Relaxed structures from a DFT study of the aqueous equilibrium [Fe(CN)2(H2O)4] + CN⁻ ⇌ [Fe(CN)3(H2O)3]⁻ + H2O; ligand, in any protonation state: cyanide

They can include metastable forms and fragments. Learned potentials proposed many of the starting structures.

A dissolved species (3 C, 1 Fe, 4 H, 3 N and 2 O atoms, charge -1, quintet), relaxed in B3LYP-D4 in a continuum of water:
13
pbc="F F F"
Fe 0.039 -0.125 0.012
C 1.357 -0.976 -1.372
N 2.096 -1.428 -2.158
C -0.714 -1.2 1.639
N -1.15 -1.779 2.558
C -0.546 1.886 -0.25
N -0.868 3.001 -0.4
O 1.818 0.51 1.281
O -1.716 -0.845 -1.247
H 1.579 0.966 2.104
H -2.585 -0.652 -0.86
H 2.438 1.106 0.832
H -1.747 -0.464 -2.139

A dissolved species (3 C, 1 Fe, 2 H, 3 N and 1 O atoms, charge -1, quintet), relaxed in B3LYP-D4 in a continuum of water:
10
pbc="F F F"
Fe -0.243 -0.209 0.066
C 0.318 -0.873 1.944
N 0.631 -1.232 3.012
C 0.049 -1.591 -1.447
N 0.206 -2.358 -2.316
C -2.109 0.707 0.012
N -3.175 1.189 -0.015
O 1.062 1.377 -0.375
H 1.58 1.325 -1.196
H 1.68 1.664 0.318

A dissolved species (3 C, 1 Fe, 4 H, 3 N and 2 O atoms, charge -1, quintet), relaxed in B3LYP-D4 in a continuum of water:
13
pbc="F F F"
Fe 0.122 -0.265 -0.332
C -1.089 -1.834 0.342
N -1.747 -2.718 0.737
C -0.532 0.792 -2.019
N -0.874 1.391 -2.964
C 1.808 -1.319 -1.106
N 2.697 -1.924 -1.572
O -1.274 1.176 0.971
O 1.423 0.744 1.018
H 0.963 1.115 1.79
H -1.679 1.875 0.433
H 2.205 0.277 1.355
H -2.024 0.688 1.348

A dissolved species (3 C, 1 Fe, 6 H, 3 N and 3 O atoms, charge -1, quintet), relaxed in B3LYP-D4 in a continuum of water:
16
pbc="F F F"
Fe -0.349 0.116 -0.102
C 0.045 1.797 1.195
N 0.215 2.718 1.9
C -0.297 -1.703 -1.267
N -0.311 -2.686 -1.904
C -2.2 0.891 -0.951
N -3.181 1.318 -1.428
O -1.46 -0.94 1.558
O 0.987 1.074 -1.662
O 1.609 -0.743 0.844
H 2.099 -1.342 0.257
H 1.65 1.696 -1.323
H -1.179 -0.671 2.447
H 1.483 0.447 -2.212
H 2.253 -0.067 1.108
H -1.364 -1.905 1.541

A dissolved species (3 C, 1 Fe, 2 H, 3 N and 1 O atoms, charge -1, quintet), relaxed in B3LYP-D4 in a continuum of water:
10
pbc="F F F"
Fe -0.713 0.106 -0.059
C 2.433 -0.326 0.777
N 1.326 -0.18 0.494
C -1.477 -1.811 0.208
N -1.933 -2.877 0.368
C -0.464 0.751 -2.021
N -0.344 1.141 -3.119
O -1.298 1.373 1.224
H 3.478 -0.463 1.042
H -1.007 2.286 1.085

A dissolved species (3 C, 1 Fe, 4 H, 3 N and 2 O atoms, charge -1, quintet), relaxed in B3LYP-D4 in a continuum of water:
13
pbc="F F F"
Fe -0.037 0.013 -0.124
C -1.524 1.442 -0.474
N -2.357 2.246 -0.644
C 0.974 -0.428 2.881
N 0.602 -0.265 1.779
C 0.824 -1.143 -1.639
N 1.32 -1.799 -2.472
O 1.542 1.607 -0.458
O -1.644 -1.564 0.148
H -1.308 -2.442 0.392
H 2.455 1.301 -0.335
H 1.455 2.382 0.119
H -2.305 -1.35 0.826

A dissolved species (3 C, 1 Fe, 6 H, 3 N and 3 O atoms, charge -1, quintet), relaxed in B3LYP-D4 in a continuum of water:
16
pbc="F F F"
Fe -0.326 0.22 0.167
C 0.23 1.889 1.398
N 0.501 2.809 2.072
C -1.522 1.217 -1.323
N -2.153 1.763 -2.145
C -1.871 -0.664 1.375
N -2.706 -1.151 2.038
O 1.594 0.588 -1.043
O -0.241 -1.66 -1.173
O 1.222 -1.091 1.27
H 1.527 0.262 -1.954
H 1.79 1.535 -1.127
H -0.626 -2.437 -0.738
H -0.77 -1.542 -1.979
H 1.243 -0.878 2.216
H 2.107 -0.859 0.944

A dissolved species (3 C, 1 Fe, 6 H, 3 N and 3 O atoms, charge -1, quintet), relaxed in B3LYP-D4 in a continuum of water:
16
pbc="F F F"
Fe 0.224 0.182 -0.252
C -1.367 1.645 -0.238
N -2.22 2.448 -0.273
C 1.539 -1.508 0.051
N 2.262 -2.423 0.17
C 1.625 1.37 -1.418
N 2.39 2.024 -2.017
O -0.619 -0.797 -2.1
O -1.301 -1.11 0.97
O 0.905 0.993 1.747
H -0.643 -1.765 -2.043
H -1.901 -0.59 1.528
H 1.274 0.334 2.356
H 0.231 1.467 2.26
H -0.874 -1.739 1.574
H -1.527 -0.531 -2.315

A dissolved species (3 C, 1 Fe, 6 H, 3 N and 3 O atoms, charge -1, singlet), relaxed in B3LYP-D4 in a continuum of water:
16
pbc="F F F"
Fe 0.085 -0.206 -0.119
C -0.462 -0.712 -1.877
N -0.812 -1.002 -2.961
C 1.927 -0.513 -0.515
N 3.067 -0.683 -0.747
C -0.152 -1.978 0.553
N -0.312 -3.06 0.985
O 0.509 0.511 1.804
O 0.267 1.814 -0.643
O -1.873 0.354 0.376
H 1.02 1.336 1.754
H -0.601 2.182 -0.879
H -2.548 -0.249 0.027
H 0.822 1.96 -1.425
H -1.996 0.338 1.339
H 1.058 -0.092 2.33

A dissolved species (3 C, 1 Fe, 6 H, 3 N and 3 O atoms, charge -1, singlet), relaxed in B3LYP-D4 in a continuum of water:
16
pbc="F F F"
Fe 0.182 0.166 -0.201
C -0.309 0.164 -2.046
N -0.629 0.144 -3.178
C 2.033 0.413 -0.605
N 3.177 0.555 -0.837
C -0.105 2.046 -0.039
N -0.297 3.2 0.082
O 0.404 -1.927 -0.217
O 0.617 -0.054 1.837
O -1.784 -0.215 0.43
H -0.316 -2.4 -0.663
H 0.405 -2.266 0.693
H -0.151 0.185 2.381
H 1.333 0.523 2.145
H -2.402 0.49 0.178
H -2.157 -1.022 0.04

A dissolved species (3 C, 1 Fe, 6 H, 3 N and 3 O atoms, charge -1, singlet), relaxed in B3LYP-D4 in a continuum of water:
16
pbc="F F F"
Fe 0.102 -0.201 0.222
C -0.994 -1.733 0.533
N -1.688 -2.666 0.709
C 1.569 -1.267 -0.375
N 2.475 -1.906 -0.766
C 0.752 -0.193 2.019
N 1.152 -0.168 3.124
O -1.483 1.087 0.728
O 1.101 1.593 -0.193
O -0.581 0.016 -1.751
H -2.353 0.777 0.43
H -1.366 1.956 0.308
H 1.961 1.669 0.25
H 1.3 1.663 -1.141
H -1.544 0.136 -1.798
H -0.402 -0.764 -2.3

A dissolved species (3 C, 1 Fe, 6 H, 3 N and 3 O atoms, charge -1, singlet), relaxed in B3LYP-D4 in a continuum of water:
16
pbc="F F F"
Fe 0.204 0.224 0.008
C -0.187 2.101 2.445
N -0.022 1.414 1.509
C -0.274 1.551 -1.284
N -0.589 2.35 -2.087
C 2.069 0.616 -0.187
N 3.216 0.844 -0.31
O 0.324 -1.271 -1.416
O -1.796 -0.387 0.206
O 0.622 -1.32 1.377
H -2.139 -0.157 1.085
H 0.94 -1.068 -2.138
H -0.528 -1.432 -1.853
H -2.384 0.078 -0.412
H -0.01 -1.355 2.114
H 0.551 -2.187 0.944

A dissolved species (3 C, 1 Fe, 4 H, 3 N and 2 O atoms, charge -1, singlet), relaxed in B3LYP-D4 in a continuum of water:
13
pbc="F F F"
Fe 0.1 0.157 -0.255
C 1.095 -1.389 -0.949
N 1.695 -2.301 -1.38
C -0.497 -0.776 1.259
N -0.87 -1.36 2.208
C -0.827 1.808 0.269
N -1.372 2.803 0.566
O 1.815 0.891 0.531
O -1.441 -0.301 -1.487
H 2.46 0.221 0.812
H -1.551 -1.247 -1.674
H 1.704 1.482 1.293
H -2.312 0.012 -1.192

A dissolved species (3 C, 1 Fe, 6 H, 3 N and 3 O atoms, charge -1, singlet), relaxed in B3LYP-D4 in a continuum of water:
16
pbc="F F F"
Fe -0.188 0.155 0.088
C 0.112 1.654 1.23
N 0.323 2.571 1.936
C -1.325 1.157 -1.073
N -2.008 1.767 -1.811
C -1.658 -0.465 1.137
N -2.554 -0.877 1.778
O 1.526 0.612 -1.027
O -0.271 -1.498 -1.197
O 1.14 -1.058 1.162
H 1.481 0.18 -1.896
H 1.622 1.557 -1.22
H -0.066 -2.318 -0.718
H -1.15 -1.645 -1.58
H 0.968 -1.068 2.117
H 2.047 -0.724 1.074

A dissolved species (3 C, 1 Fe, 6 H, 3 N and 3 O atoms, charge -1, singlet), relaxed in B3LYP-D4 in a continuum of water:
16
pbc="F F F"
Fe -0.209 0.164 0.175
C -1.373 1.34 -0.778
N -2.078 2.058 -1.386
C -0.265 1.244 1.751
N -0.282 1.903 2.724
C -1.662 -0.915 0.781
N -2.544 -1.602 1.148
O 0.063 -1.084 -1.49
O 1.483 1.193 -0.54
O 1.224 -1.097 1.038
H -0.769 -1.453 -1.827
H 0.449 -0.612 -2.246
H 1.42 1.467 -1.469
H 2.267 0.621 -0.499
H 1.189 -1.978 0.632
H 1.086 -1.251 1.986

A dissolved species with 12 outer waters (3 C, 1 Fe, 30 H, 3 N and 15 O atoms, charge -1, quintet), relaxed in B3LYP-D4 in a continuum of water:
52
pbc="F F F"
Fe -1.074 0.387 -0.034
C -0.807 1.455 1.857
N -0.705 2.032 2.872
C -1.108 -0.95 -1.751
N -1.099 -1.683 -2.666
C -2.434 1.86 -0.883
N -3.163 2.654 -1.343
O -2.731 -0.771 0.821
O 0.719 1.385 -0.776
O 0.406 -1.234 0.878
H 1.18 -1.417 0.273
H 1.4 1.481 -0.064
H -3.042 -0.408 1.685
H 1.178 0.951 -1.534
H 0.796 -0.924 1.709
H -2.429 -1.698 1.008
O -1.535 -3.153 1.328
H -0.717 -2.638 1.153
H -1.575 -3.853 0.634
O -4.875 4.547 -2.479
H -4.258 3.896 -2.06
H -4.695 5.383 -2.024
O 2.834 4.05 2.268
H 2.143 4.091 2.978
H 3.678 4.186 2.726
O 2.091 0.133 -2.807
H 2.872 0.594 -3.149
H 1.627 -0.245 -3.597
O -1.747 -5.196 -0.528
H -1.5 -4.963 -1.458
H -1.161 -5.93 -0.289
O -3.487 0.399 3.216
H -3.491 -0.215 3.967
H -2.681 0.934 3.337
O 4.432 -0.283 0.682
H 4.765 -0.701 1.49
H 3.798 0.411 0.991
O 2.487 1.534 1.324
H 1.906 1.144 1.997
H 2.667 2.455 1.653
O 2.507 -1.692 -0.738
H 3.247 -1.277 -0.235
H 2.383 -1.098 -1.513
O -1.147 -4.452 -3.111
H -0.253 -4.724 -3.367
H -1.1 -3.469 -3.033
O 0.629 -0.992 -4.827
H 1.045 -1.78 -5.21
H -0.043 -1.339 -4.199
O 0.789 4.048 4.096
H 1.062 3.759 4.98
H 0.217 3.317 3.752

A dissolved species with 12 outer waters (3 C, 1 Fe, 30 H, 3 N and 15 O atoms, charge -1, quintet), relaxed in B3LYP-D4 in a continuum of water:
52
pbc="F F F"
Fe -1.075 0.299 -0.52
C -1.038 1.856 1.011
N -0.949 2.654 1.866
C -0.909 -1.421 -1.85
N -0.885 -2.359 -2.552
C -2.954 0.992 -1.403
N -3.957 1.372 -1.877
O -2.087 -1.044 0.905
O 0.165 1.462 -1.87
O 0.979 -0.334 0.467
H 1.519 -0.954 -0.078
H 0.604 2.26 -1.489
H -2.038 -0.709 1.833
H 0.893 0.912 -2.26
H 1.567 0.454 0.617
H -1.66 -1.931 0.945
O -1.628 -0.15 3.499
H -1.449 0.781 3.285
H -0.749 -0.591 3.436
O 2.509 -2.068 -1.024
H 2.089 -2.956 -0.847
H 3.416 -2.134 -0.691
O -6.322 2.277 -3.05
H -6.303 1.974 -3.97
H -5.476 1.944 -2.657
O -0.053 -4.975 -2.824
H 0.556 -5.048 -3.574
H -0.382 -4.039 -2.849
O 2.16 -0.079 -2.91
H 2.269 -0.855 -2.312
H 1.886 -0.453 -3.761
O 1.49 2.587 3.387
H 0.594 2.638 2.989
H 1.445 1.835 3.998
O 1.483 3.631 -0.809
H 0.986 4.27 -0.237
H 2.006 4.168 -1.422
O 1.299 -4.397 -0.451
H 0.584 -4.102 0.157
H 0.838 -4.682 -1.275
O -0.637 -3.402 1.309
H -1.119 -4.082 1.804
H -0.123 -2.896 1.985
O 2.611 1.78 0.938
H 2.291 2.473 0.318
H 2.301 2.076 1.824
O 0.023 5.181 0.908
H -0.372 4.411 1.372
H 0.575 5.619 1.575
O 0.661 -1.541 2.841
H 0.862 -1.057 1.992
H 1.507 -1.647 3.301

A dissolved species with 12 outer waters (3 C, 1 Fe, 28 H, 3 N and 14 O atoms, charge -1, quintet), relaxed in B3LYP-D4 in a continuum of water:
49
pbc="F F F"
Fe -0.395 -1.35 0.485
C -1.378 -2.994 1.347
N -2.003 -3.85 1.845
C -1.167 -0.794 -1.411
N -1.504 -0.422 -2.469
C 1.376 -2.246 -0.381
N 2.357 -2.565 -0.939
O -2.02 0.028 1.395
O 0.83 -0.399 1.854
H 0.457 0.378 2.351
H -2.277 0.769 0.796
H 1.768 -0.174 1.622
H -2.847 -0.466 1.609
O 4.864 -1.532 -0.042
H 4.099 -2.036 -0.396
H 5.301 -2.141 0.574
O 1.991 2.155 -0.465
H 2.49 1.515 0.087
H 1.736 1.664 -1.279
O -4.201 -1.561 2.01
H -4.555 -1.424 2.902
H -3.696 -2.393 2.068
O -2.514 2.294 -0.111
H -2.486 2.335 -1.105
H -3.285 2.819 0.152
O -0.104 3.304 0.89
H -0.939 2.993 0.475
H 0.623 2.865 0.383
O -2.284 2.326 -2.815
H -1.424 2.779 -2.984
H -2.07 1.372 -2.888
O -0.455 1.642 3.055
H -1.226 1.148 2.702
H -0.29 2.324 2.354
O 0.233 3.451 -3.251
H 0.503 3.969 -2.477
H 0.73 2.606 -3.17
O 1.272 0.914 -2.852
H 1.967 0.243 -3.065
H 0.448 0.407 -2.742
O 3.176 -1.021 -3.256
H 3.036 -1.531 -4.068
H 2.948 -1.639 -2.527
O 3.342 0.357 1.21
H 3.843 0.766 1.932
H 3.949 -0.312 0.8
O -3.675 -5.758 3.086
H -3.072 -5.095 2.675
H -3.475 -5.717 4.033

A dissolved species with 12 outer waters (3 C, 1 Fe, 28 H, 3 N and 14 O atoms, charge -1, quintet), relaxed in B3LYP-D4 in a continuum of water:
49
pbc="F F F"
Fe 1.625 -0.327 0.01
C 0.056 -1.735 -0.151
N -0.879 -2.437 -0.211
C 1.406 1.182 -1.463
N 1.149 2.015 -2.245
C 3.223 -1.46 -0.898
N 4.121 -2.084 -1.316
O 0.286 0.99 1.279
O 2.726 -0.263 1.776
H 2.239 -0.291 2.646
H -0.458 1.395 0.769
H 3.51 -0.862 1.854
H -0.166 0.512 2.009
O -1.929 2.025 0.026
H -1.662 2.747 -0.586
H -2.217 1.272 -0.55
O -2.608 -0.112 -1.552
H -2.097 -0.847 -1.171
H -2.117 0.135 -2.376
O -0.977 3.863 -1.862
H -0.692 4.76 -1.629
H -0.153 3.358 -2.054
O -2.801 1.996 2.632
H -3.759 1.855 2.65
H -2.567 2.064 1.675
O -1.249 0.786 -3.771
H -0.414 1.1 -3.377
H -1.756 1.614 -3.942
O -2.574 3.222 -4.015
H -3.492 3.154 -3.712
H -2.075 3.572 -3.239
O 6.397 -3.512 -2.148
H 5.606 -2.988 -1.874
H 7.02 -2.855 -2.492
O 4.877 -1.955 1.806
H 5.719 -1.515 2.001
H 4.899 -2.119 0.846
O 1.409 -0.401 4.121
H 1.655 0.311 4.73
H 0.448 -0.267 3.94
O -1.219 -0.142 3.369
H -1.849 0.6 3.197
H -1.655 -0.954 3.017
O -2.357 -2.44 2.334
H -3.305 -2.349 2.152
H -1.939 -2.501 1.451
O -3.239 -3.756 -1.194
H -2.428 -3.32 -0.853
H -3.739 -3.037 -1.609
